Relaxed surfaces of Mg2Ag6Ga (P-62m)

Miller indices refer to the conventional cell with roughly a = 7.8 Å, c = 2.9 Å. A slab's termination, or an adsorbate's site, needn't be the most stable one. Unless it was free, the lattice is the bulk crystal's, which may come from another functional.

A (11-21) slab (30 Ag, 5 Ga and 10 Mg atoms), relaxed in r2SCAN+rVV10 with the first 13 atoms held:
45
Lattice="8.2991 0 0 -2.6082 7.8785 0 0 0 24.9035" pbc="T T F"
Mg 6.205 4.76 10.701
Mg 2.569 7.386 10.701
Ga 2.055 2.845 11.868
Ag 0.45 0.623 12.102
Ag 4.751 3.129 12.335
Ag 1.478 5.494 12.335
Ag 4.393 6.082 12.519
Ag 3.366 0.518 12.71
Ag -0.566 3.358 12.71
Mg 6.205 0.93 13.035
Mg -1.067 6.183 13.035
Ga 3.083 4.268 14.202
Ag 1.478 2.046 14.436
Ga 0.041 0.057 7.364
Ag 4.145 5.738 7.708
Ag 2.731 0.418 7.795
Ag -0.461 2.724 7.795
Mg 5.164 3.218 7.904
Mg 1.432 5.913 7.904
Ag 2.386 3.303 7.99
Ag 5.702 0.484 8.082
Ag -1.332 5.565 8.082
Ga 1.082 1.499 9.615
Ag 5.157 7.139 9.938
Ag 3.849 1.792 10.015
Ag 0.491 4.217 10.015
Ag 3.393 4.697 10.218
Ag 6.712 1.975 10.382
Ag -0.234 6.993 10.382
Ag 5.734 4.572 14.636
Ag 2.538 6.88 14.636
Ag 5.406 7.484 14.89
Ag 4.39 1.934 15.033
Ag 0.456 4.776 15.033
Mg 7.235 2.387 15.42
Mg -0.007 7.619 15.42
Ag 2.52 3.489 16.753
Ga 4.138 5.728 16.888
Ag 6.126 0.459 16.984
Ag -1.489 5.96 16.984
Ag 0.793 1.098 17.105
Ag 5.419 3.375 17.298
Ag 1.501 6.206 17.298
Mg 3.593 1.162 17.877
Mg -0.026 3.776 17.877

A (10-10) slab (12 Ag, 2 Ga and 4 Mg atoms), relaxed in r2SCAN+rVV10 with the first 6 atoms held:
18
Lattice="2.9202 0 0 0 7.7683 0 0 0 25.8361" pbc="T T F"
Ag 1.46 1.553 11.909
Ga 0 3.884 11.909
Ag 0 6.685 11.909
Ag 1.46 5.05 13.928
Mg 1.46 0 14.151
Ag 0 2.484 14.334
Ag 1.46 1.136 7.3
Mg 1.46 3.938 7.293
Ag 0 6.373 7.667
Ag 0 2.525 9.47
Mg 1.46 0 9.701
Ag 1.46 5.029 9.905
Ag 0 6.365 16.179
Mg 1.46 3.881 16.386
Ag 1.46 1.127 16.619
Ag 0 2.796 18.556
Ag 1.46 5.381 18.643
Ga 0 7.703 18.663

A (21-31) slab (36 Ag, 6 Ga and 12 Mg atoms), relaxed in r2SCAN+rVV10 with the first 20 atoms held:
54
Lattice="8.2991 0 0 -1.5807 9.5895 0 0 0 25.8297" pbc="T T F"
Ag 1.478 3.746 11.035
Ag 0.461 6.546 10.959
Ag 4.393 3.791 11.65
Mg 7.232 4.27 11.866
Ag 5.113 0.885 11.993
Ag 8.029 1.5 12.029
Ga 4.11 7.792 12.185
Mg 2.569 1.723 12.505
Ag 6.806 8.181 12.569
Ag 1.489 8.494 12.877
Ag 2.505 5.694 12.953
Ag 5.421 5.739 13.568
Mg -0.039 6.218 13.783
Ag 6.141 2.833 13.911
Ag 0.758 3.448 13.947
Ga 6.718 0.15 14.103
Mg 3.596 3.671 14.423
Ag 1.115 0.539 14.486
Ag 4.097 0.852 14.794
Ag 3.533 7.641 14.871
Ag 6.046 9.507 7.666
Mg 4.853 0.194 7.76
Ag 0.549 9.274 7.947
Mg 7.07 6.986 8.072
Ag 1.509 6.622 8.254
Ag 4.309 7.248 8.327
Ga 2.175 4.014 8.377
Ag 4.847 4.422 8.775
Ag 0.619 1.919 9.063
Ag -0.498 4.545 9.062
Ag 3.439 1.878 9.591
Mg 6.25 2.236 9.679
Ag 2.454 8.617 10.14
Ag 5.338 9.14 10.238
Ga 3.109 5.872 10.327
Mg -0.177 9.294 10.504
Ag 5.89 6.302 10.621
Ag 6.454 7.68 15.464
Ag 7.176 4.727 15.726
Ag 1.792 5.435 15.798
Mg 1.025 8.24 15.762
Ga 7.728 2.104 16.307
Mg 4.675 5.678 16.324
Ag 2.13 2.401 16.464
Ag 5.114 2.744 16.728
Ag 4.547 9.558 16.8
Ag -0.832 9.573 17.37
Ag -0.078 6.772 17.735
Ag 2.85 7.354 17.722
Mg 3.632 0.544 17.892
Ga 0.543 4.164 17.875
Ag 3.237 4.414 18.137
Ag 6.197 4.823 18.401
Mg 5.627 7.621 18.473

A (11-20) slab (18 Ag, 3 Ga and 6 Mg atoms), relaxed in r2SCAN+rVV10 with the first 12 atoms held:
27
Lattice="2.9202 0 0 0 13.4551 0 0 0 25.7357" pbc="T T F"
Ag 0 0 10.767
Ag 0 4.302 11.084
Ag 0 9.153 11.084
Ag 1.46 6.728 12.015
Ag 1.46 2.019 12.402
Ag 1.46 11.436 12.402
Ga 0 0 13.568
Mg 1.46 4.485 13.568
Mg 1.46 8.97 13.568
Ag 0 6.728 14.652
Ag 0 2.425 14.968
Ag 0 11.03 14.968
Ag 0 2.447 7.401
Ag 0 11.009 7.401
Ag 1.46 0 8.002
Ag 1.46 4.71 8.529
Ag 1.46 8.745 8.529
Ga 0 6.728 9.601
Mg 1.46 2.205 9.711
Mg 1.46 11.25 9.711
Ag 1.46 0 15.819
Ag 1.46 4.676 16.311
Ag 1.46 8.779 16.311
Ga 0 6.728 17.354
Mg 1.46 2.263 17.577
Mg 1.46 11.192 17.577
Ag 0 0 18.314

A (21-30) slab (30 Ag, 5 Ga and 10 Mg atoms), relaxed in r2SCAN+rVV10 with the first 17 atoms held:
45
Lattice="2.9202 0 0 0 20.553 0 0 0 27.8232" pbc="T T F"
Ag 1.46 3.23 11.469
Mg 1.46 5.872 12.147
Ag 1.46 19.818 12.232
Ag 0 12.564 12.286
Ag 1.46 15.121 12.741
Ag 0 8.279 12.788
Ga 0 1.468 12.995
Mg 1.46 17.617 13.842
Ag 0 4.114 13.912
Ag 1.46 10.571 14.011
Mg 1.46 13.213 14.69
Ag 1.46 6.606 14.775
Ag 0 19.904 14.828
Ag 1.46 1.909 15.284
Ag 0 15.62 15.33
Ga 0 8.808 15.538
Mg 1.46 4.404 16.385
Ag 0 18.453 7.457
Ag 1.46 0.416 7.776
Mg 1.46 3.058 8.64
Ag 0 10.008 9.025
Ag 1.46 16.417 8.966
Ag 1.46 12.45 9.691
Mg 1.46 19.078 9.698
Ag 0 5.219 9.787
Ag 1.46 7.726 10.097
Ag 0 0.991 10.258
Ga 0 14.625 10.373
Mg 1.46 10.237 11.334
Ag 0 17.293 11.408
Ag 0 11.494 16.496
Ag 1.46 17.871 16.531
Mg 1.46 20.523 17.213
Ag 0 6.661 17.424
Ag 1.46 13.955 17.376
Ag 1.46 9.215 17.743
Ag 0 2.382 17.777
Ga 0 16.119 18.115
Ag 0 18.764 18.91
Ag 1.46 4.656 19.126
Mg 1.46 11.783 19.053
Ag 1.46 0.576 19.827
Mg 1.46 7.288 19.924
Ag 0 9.665 20.181
Ga 0 2.776 20.471

A (31-40) slab (36 Ag, 6 Ga and 12 Mg atoms), relaxed in r2SCAN+rVV10 with the first 23 atoms held:
54
Lattice="2.9202 0 0 0 28.009 0 0 0 27.309" pbc="T T F"
Mg 1.46 6.464 11.402
Ag 0 25.341 11.452
Ag 0 8.919 11.821
Mg 1.46 18.314 12.024
Ag 1.46 27.9 12.086
Ga 0 2.155 12.645
Ag 1.46 11.312 12.831
Ag 0 20.681 12.798
Ag 1.46 23.269 13.019
Ag 0 4.873 13.318
Mg 1.46 14.005 13.267
Ag 0 16.46 13.687
Mg 1.46 25.854 13.889
Ag 1.46 7.432 13.951
Ga 0 9.695 14.511
Ag 0 0.213 14.664
Ag 1.46 18.853 14.697
Ag 1.46 2.801 14.885
Mg 1.46 21.545 15.133
Ag 0 12.414 15.184
Ag 0 24 15.552
Mg 1.46 5.386 15.755
Ag 1.46 14.973 15.817
Ag 0 26.142 7.426
Ag 1.46 0.658 7.523
Mg 1.46 3.371 8.178
Ag 0 5.612 9.123
Ag 1.46 24.246 9.112
Ag 1.46 8.16 9.359
Mg 1.46 26.957 9.607
Ag 0 17.862 9.759
Ag 0 1.445 9.949
Mg 1.46 10.86 10.052
Ag 1.46 20.37 10.211
Ga 0 22.6 10.693
Ag 1.46 3.759 10.986
Ag 0 13.138 10.985
Ag 1.46 15.677 11.06
Ga 0 17.22 16.436
Ag 0 7.719 16.591
Ag 1.46 26.322 16.556
Ag 1.46 10.291 16.669
Mg 1.46 1.029 16.974
Ag 0 19.964 16.978
Ag 0 3.488 17.324
Mg 1.46 12.98 17.7
Ag 1.46 22.439 17.691
Ga 0 24.668 18.288
Ag 1.46 5.87 18.469
Ag 0 27.434 18.818
Mg 1.46 8.573 19.006
Ag 0 10.981 19.044
Ag 1.46 1.869 19.521
Ga 0 4.115 19.975

A (11-21) slab (60 Ag, 10 Ga and 20 Mg atoms), relaxed in r2SCAN+rVV10 with the first 32 atoms held:
90
Lattice="8.2991 0 0 -3.0826 15.7571 0 0 0 26.0706" pbc="T T F"
Ga 4.663 5.033 11.868
Ga -1.028 12.912 11.868
Ag 3.058 7.255 12.102
Ag -2.632 15.134 12.102
Ag 4.086 2.385 12.335
Ag 7.359 4.749 12.335
Ag -1.605 10.263 12.335
Ag 1.668 12.628 12.335
Ag 7.002 1.796 12.519
Ag 1.311 9.675 12.519
Ag 2.042 4.521 12.71
Ag 5.974 7.361 12.71
Ag 4.65 12.399 12.71
Ag 0.283 15.239 12.71
Mg 1.541 1.696 13.035
Mg 0.514 6.948 13.035
Mg 4.15 9.575 13.035
Mg 3.122 14.827 13.035
Ga 5.691 3.611 14.202
Ga 0 11.489 14.202
Ag 4.086 5.833 14.436
Ag -1.605 13.711 14.436
Ag 5.113 0.962 14.669
Ag 0.088 3.327 14.669
Ag -0.577 8.841 14.669
Ag 2.696 11.205 14.669
Ag 8.029 0.374 14.853
Ag 2.338 8.252 14.853
Ag 3.069 3.098 15.044
Ag 7.002 5.938 15.044
Ag 5.678 10.977 15.044
Ag 1.311 13.817 15.044
Ga 5.227 15.687 7.348
Mg 3.976 2.054 7.729
Ag 6.7 2.182 7.73
Mg -0.648 4.735 7.761
Mg -1.717 9.981 7.761
Ag 0.996 10.124 7.797
Mg 2.024 12.638 7.769
Ag 4.717 13.051 7.787
Ag -0.341 15.389 7.803
Ag 2.033 4.97 7.931
Ag 5.508 7.501 7.912
Ag 1.223 2.239 7.99
Ag 4.93 4.632 8.031
Ag -0.749 12.547 7.985
Ag 2.609 15.308 8.011
Ag 0.062 7.444 8.065
Ag 3.832 10.278 8.077
Ga 3.636 6.452 9.514
Ga -2.039 14.308 9.611
Ag 2.102 8.611 9.801
Ag 7.721 0.781 9.951
Ag 5.695 11.577 10.028
Ag 0.761 13.977 10.008
Ag 3.128 3.617 10.057
Ag 6.461 6.073 10.074
Ag 5.987 3.223 10.241
Ag 0.259 11.13 10.261
Ag 2.291 0.912 10.387
Ag 1.014 6.001 10.393
Ag 4.923 8.811 10.383
Ag 3.61 13.85 10.377
Mg 5.061 0.602 10.507
Mg 0.456 3.256 10.491
Mg -0.581 8.487 10.524
Mg 3.033 11.103 10.547
Mg 1.568 5.492 15.439
Mg 5.199 8.125 15.421
Mg 4.155 13.388 15.435
Mg 2.583 0.252 15.457
Ga 6.699 2.259 16.719
Ag 5.114 4.453 16.764
Ga 1.063 9.994 16.83
Ag -0.558 12.214 16.757
Ag 1.217 2.054 17.002
Ag 0.446 7.405 17.01
Ag 3.73 9.786 16.993
Ag 2.89 15.242 17.001
Ag 3.397 6.831 17.132
Ag -2.242 14.527 17.128
Ag 4.112 1.715 17.323
Ag -0.26 4.561 17.336
Ag -1.591 9.528 17.314
Ag 2.319 12.35 17.311
Mg 2.624 4.218 17.949
Mg 6.183 6.746 17.915
Mg 5.192 11.946 17.908
Mg 0.431 14.54 17.947
Ga 7.873 0.583 18.396

A (31-40) slab (36 Ag, 6 Ga and 12 Mg atoms), relaxed in r2SCAN+rVV10 with the first 24 atoms held:
54
Lattice="2.9202 0 0 0 28.009 0 0 0 27.8295" pbc="T T F"
Mg 1.46 3.232 11.503
Ag 1.46 12.819 11.565
Ga 0 15.082 12.125
Ag 0 5.599 12.277
Ag 1.46 24.239 12.311
Ag 1.46 8.187 12.499
Mg 1.46 26.932 12.747
Ag 0 17.8 12.798
Ag 0 1.378 13.166
Mg 1.46 10.773 13.369
Ag 1.46 20.36 13.431
Ga 0 22.623 13.991
Ag 0 13.14 14.143
Ag 1.46 3.771 14.177
Ag 1.46 15.728 14.365
Mg 1.46 6.464 14.613
Ag 0 25.341 14.664
Ag 0 8.919 15.032
Mg 1.46 18.314 15.235
Ag 1.46 27.9 15.297
Ga 0 2.155 15.857
Ag 1.46 11.312 16.043
Ag 0 20.681 16.009
Ag 1.46 23.269 16.231
Ag 0 23.325 7.404
Ag 1.46 25.834 7.886
Ga 0 0.083 8.296
Ag 1.46 21.11 8.68
Ag 0 18.568 8.761
Ag 0 2.721 9.153
Ag 1.46 5.256 9.686
Mg 1.46 23.71 9.681
Ga 0 7.532 10.188
Ag 0 26.083 10.444
Ag 1.46 16.689 10.482
Ag 1.46 0.621 10.625
Mg 1.46 19.433 10.905
Ag 0 10.27 11.019
Ag 0 21.854 11.307
Ag 0 4.888 16.567
Mg 1.46 14.04 16.607
Ag 0 16.477 16.866
Mg 1.46 25.854 17.063
Ag 1.46 7.407 17.214
Ga 0 9.662 17.653
Ag 1.46 18.837 17.831
Ag 0 0.205 17.898
Ag 1.46 2.746 18.025
Mg 1.46 21.547 18.47
Ag 0 23.998 18.693
Mg 1.46 5.408 19.096
Ag 1.46 26.333 19.671
Mg 1.46 0.989 20.371
Ag 0 3.396 20.406

A (21-30) slab (30 Ag, 5 Ga and 10 Mg atoms), relaxed in r2SCAN+rVV10 with the first 15 atoms held:
45
Lattice="2.9202 0 0 0 20.553 0 0 0 26.2663" pbc="T T F"
Ag 0 0.939 11.231
Ag 1.46 7.781 11.185
Ga 0 14.681 11.438
Mg 1.46 10.277 12.286
Ag 0 17.327 12.355
Ag 1.46 3.23 12.455
Mg 1.46 5.872 13.133
Ag 1.46 19.818 13.218
Ag 0 12.564 13.271
Ag 1.46 15.121 13.727
Ag 0 8.279 13.773
Ga 0 1.468 13.981
Mg 1.46 17.617 14.828
Ag 0 4.114 14.897
Ag 1.46 10.571 14.997
Mg 1.46 16.123 7.228
Ag 0 2.667 7.459
Ag 1.46 9.115 7.62
Mg 1.46 11.86 7.948
Ag 1.46 5.093 8.139
Ag 0 18.394 8.225
Ag 1.46 0.372 8.492
Ag 0 14.159 8.7
Ga 0 7.247 8.862
Mg 1.46 2.876 9.775
Ag 0 10.071 9.869
Ag 1.46 16.433 9.979
Mg 1.46 19.124 10.561
Ag 1.46 12.495 10.691
Ag 0 5.208 10.761
Ag 1.46 6.552 15.742
Mg 1.46 13.18 15.689
Ag 0 19.906 15.854
Ag 1.46 1.933 16.213
Ag 0 15.589 16.22
Ga 0 8.824 16.458
Ag 0 11.481 17.499
Ag 1.46 17.876 17.549
Mg 1.46 4.475 17.638
Ag 0 6.816 18.267
Ag 1.46 13.842 18.319
Mg 1.46 20.477 18.35
Ag 0 2.266 18.65
Ag 1.46 9.294 18.687
Ga 0 16.037 18.92

A (10-11) slab (24 Ag, 4 Ga and 8 Mg atoms), relaxed in r2SCAN+rVV10 with the first 15 atoms held:
36
Lattice="7.7683 0 0 3.8842 7.334 0 0 0 24.7413" pbc="T T F"
Ag 10.487 7.226 10.683
Mg 7.768 7.021 10.772
Ag 4.968 2.326 11.218
Ga 7.768 2.326 11.218
Mg 3.884 4.964 11.665
Ag 6.603 4.759 11.754
Ag 1.4 0.101 12.184
Ag 2.331 2.907 12.557
Ag 9.169 5.713 12.931
Ag 6.603 1.055 13.361
Mg 3.884 0.85 13.45
Ag 4.968 3.488 13.897
Ga 7.768 3.488 13.897
Mg 3.884 6.127 14.343
Ag 6.603 5.922 14.432
Ag 2.347 0.78 7.558
Ag 9.042 3.393 7.797
Mg 7.611 5.771 7.802
Ag 10.332 6.029 8.158
Ga 7.595 1.14 8.351
Mg 3.948 3.72 8.473
Ag 4.941 1.097 8.555
Ag 6.552 3.555 9.133
Ag 5.226 6.184 9.427
Ag 2.392 1.862 10.029
Ag 9.147 4.588 10.316
Ag 1.415 1.265 14.776
Ag 2.335 4.084 15.334
Ag 9.092 6.85 15.677
Ag 6.531 2.148 15.977
Mg 3.894 2.006 16.499
Ag 4.971 4.62 16.498
Ga 7.695 4.63 16.646
Ag 6.386 7.047 16.961
Mg 11.403 7.151 17.219
Ag 8.981 2.308 17.322

A (21-31) slab (36 Ag, 6 Ga and 12 Mg atoms), relaxed in r2SCAN+rVV10 with the first 20 atoms held:
54
Lattice="8.2991 0 0 -1.5807 9.5895 0 0 0 25.291" pbc="T T F"
Ag 0.45 1.798 10.42
Ag 3.366 1.843 11.035
Mg 6.205 2.323 11.251
Ag 2.505 8.526 11.378
Ag 5.421 9.142 11.414
Ga 3.083 5.844 11.57
Mg -0.039 9.365 11.89
Ag 5.779 6.233 11.954
Ag 1.478 3.746 12.338
Ag 0.461 6.546 12.262
Ag 4.393 3.791 12.953
Mg 7.232 4.27 13.168
Ag 5.113 0.885 13.296
Ag 8.029 1.5 13.332
Ga 4.11 7.792 13.488
Mg 2.569 1.723 13.808
Ag 6.806 8.181 13.871
Ag 1.489 8.494 14.179
Ag 2.505 5.694 14.256
Ag 5.421 5.739 14.871
Mg 2.538 7.871 7.313
Ag -0.28 7.401 7.408
Ga 1.062 2.044 7.727
Ag 0.407 4.667 7.658
Mg 6.005 5.384 7.675
Ag 3.222 5.213 7.765
Ag 3.746 2.435 8.16
Ag 6.72 2.657 8.438
Ag 6.242 9.491 8.472
Ag 0.817 9.536 8.976
Mg 5.214 0.372 9.203
Ag 4.424 7.246 9.369
Ag 1.483 6.642 9.556
Ga 2.026 3.878 9.727
Mg -1.149 7.369 9.939
Ag 4.824 4.349 10.027
Ag -0.586 4.601 10.375
Ag 6.143 2.801 15.13
Ag 0.722 3.445 15.246
Mg -0.002 6.299 15.179
Ga 6.741 0.153 15.352
Mg 3.64 3.741 15.749
Ag 1.093 0.463 15.856
Ag 4.029 0.819 16.098
Ag 3.487 7.579 16.208
Ag 6.421 7.657 16.797
Ag 7.151 4.784 17.108
Ag 1.795 5.391 17.128
Mg 1.024 8.211 17.315
Ga 7.747 2.14 17.436
Ag 2.165 2.458 17.558
Ag 6.108 0.059 17.869
Ag 5.135 2.815 17.853
Mg 4.607 5.682 17.891

A (10-10) slab (24 Ag, 4 Ga and 8 Mg atoms), relaxed in r2SCAN+rVV10:
36
Lattice="2.9202 0 0 0 15.5366 0 0 0 27.8551" pbc="T T F"
Ag 1.46 13.165 7.289
Ga 0 15.433 7.307
Ag 0 10.653 7.417
Ag 1.46 8.84 9.149
Ag 1.46 1.197 9.189
Mg 1.46 3.971 9.297
Mg 1.46 11.604 9.549
Ag 0 6.365 9.659
Ag 0 14.101 9.752
Ag 0 2.527 11.428
Ag 0 10.246 11.543
Mg 1.46 0.058 11.688
Mg 1.46 7.771 11.657
Ag 1.46 5.035 11.931
Ag 1.46 12.835 11.981
Ag 1.46 1.598 13.928
Ga 0 3.879 13.928
Ag 0 6.684 13.928
Ag 1.46 9.291 13.928
Ga 0 11.625 13.928
Ag 0 14.517 13.928
Ag 1.46 5.035 15.924
Ag 1.46 12.835 15.875
Mg 1.46 0.058 16.167
Mg 1.46 7.771 16.198
Ag 0 10.246 16.312
Ag 0 2.527 16.427
Ag 0 14.101 18.103
Ag 0 6.365 18.196
Mg 1.46 11.604 18.307
Mg 1.46 3.971 18.558
Ag 1.46 1.197 18.666
Ag 1.46 8.84 18.706
Ag 0 10.653 20.438
Ga 0 15.433 20.548
Ag 1.46 13.165 20.566
